Relaxed structures: Cu2Al3 with Co on 4 of 8 Cu sites

The cell and atoms relaxed within their starting symmetry. The learned potential PET-MAD chose the sites of any additives.

The crystal (Al3CoCu), relaxed in r2SCAN:
{"group": "P3m1", "cell": {"a": 4.042, "c": 4.898}, "sites": [["Al", "1a", 0, 0, 0.043], ["Al", "1b", "1/3", "2/3", 0.3421], ["Al", "1c", "2/3", "1/3", 0.6341], ["Co", "1c", "2/3", "1/3", 0.1346], ["Cu", "1b", "1/3", "2/3", 0.8462]]}
